Relaxed surfaces of CeAuSrBiO6 (P2/m)

Miller indices refer to the conventional cell with roughly a = 7.8 Å, b = 5.7 Å, c = 6.9 Å, beta = 101.3°. A slab's termination, or an adsorbate's site, needn't be the most stable one. Unless it was free, the lattice is the bulk crystal's, which may come from another functional.

A (210) slab (8 Au, 8 Bi, 8 Ce, 48 O and 8 Sr atoms), relaxed in r2SCAN:
80
Lattice="6.8209 0 0 -1.5914 13.666 0 0 0 27.3711" pbc="T T F"
O 4.076 0.66 7.926
O 3.429 7.555 7.952
O 5.643 4.525 8.297
O 4.671 11.301 8.265
O 0.94 1.077 8.368
Sr 3.754 2.999 8.525
O 0.334 7.896 8.464
Bi 3.25 9.768 8.709
Au 1.87 6.683 8.911
Au 0.893 13.531 8.873
Ce 5.332 6.654 9.019
Ce 4.293 13.442 8.967
Sr -0.095 10.352 9.171
Bi 0.368 3.431 9.282
O 2.234 12.124 9.337
O 3.279 5.344 9.398
O 5.597 2.111 9.823
O 4.859 8.919 9.827
O 0.51 5.742 10.034
O -0.503 12.676 10.036
O 2.553 9.711 10.899
O 3.207 2.905 10.978
O 4.881 6.587 11.283
O 3.975 13.455 11.314
O 0.378 3.337 11.551
Bi 3.215 5.245 11.68
O -0.267 10.222 11.651
Sr 2.059 11.993 11.776
Au 1.125 8.84 12.013
Au 1.787 2.015 12.058
Ce 5.139 2.014 12.097
Ce 4.562 8.872 12.135
O 2.564 7.516 12.434
Bi -1.189 12.545 12.371
Sr -0.046 5.611 12.495
O 3.197 0.699 12.558
O 4.758 4.195 12.89
O 4.106 11.053 12.903
O 0.336 1.129 13.108
O -0.255 8.011 13.186
O 2.302 5.021 14.186
O 1.71 11.903 14.263
O 4.761 1.979 14.468
O 4.11 8.837 14.481
O -1.151 12.333 14.813
O -0.517 5.516 14.937
Sr 2.093 7.421 14.876
Bi 3.235 0.487 15
Ce 4.306 4.16 15.237
Au 0.26 11.017 15.313
Ce 3.729 11.017 15.274
Au 0.922 4.192 15.358
Sr -0.012 1.038 15.595
O 2.314 2.81 15.721
Bi 5.653 7.787 15.691
O 1.668 9.694 15.82
O 3.986 6.444 16.088
O 3.301 13.243 16.058
O -1.161 10.127 16.393
O 6.314 3.321 16.472
O 2.549 0.356 17.336
O 1.537 7.289 17.337
O 4.009 4.113 17.544
O 3.271 10.92 17.548
O 6.633 0.907 18.034
O 5.589 7.688 17.974
Bi 1.679 9.601 18.089
Sr 2.142 2.679 18.2
Ce 3.536 6.378 18.352
Ce 2.983 13.256 18.404
Au 0.177 6.349 18.46
Au -0.437 13.166 18.499
Bi 5.617 3.263 18.662
Sr 5.114 10.033 18.846
O 1.713 5.136 18.908
O 1.106 11.955 19.003
O 4.197 1.73 19.106
O 3.225 8.506 19.074
O 5.438 5.476 19.419
O 4.792 12.371 19.445
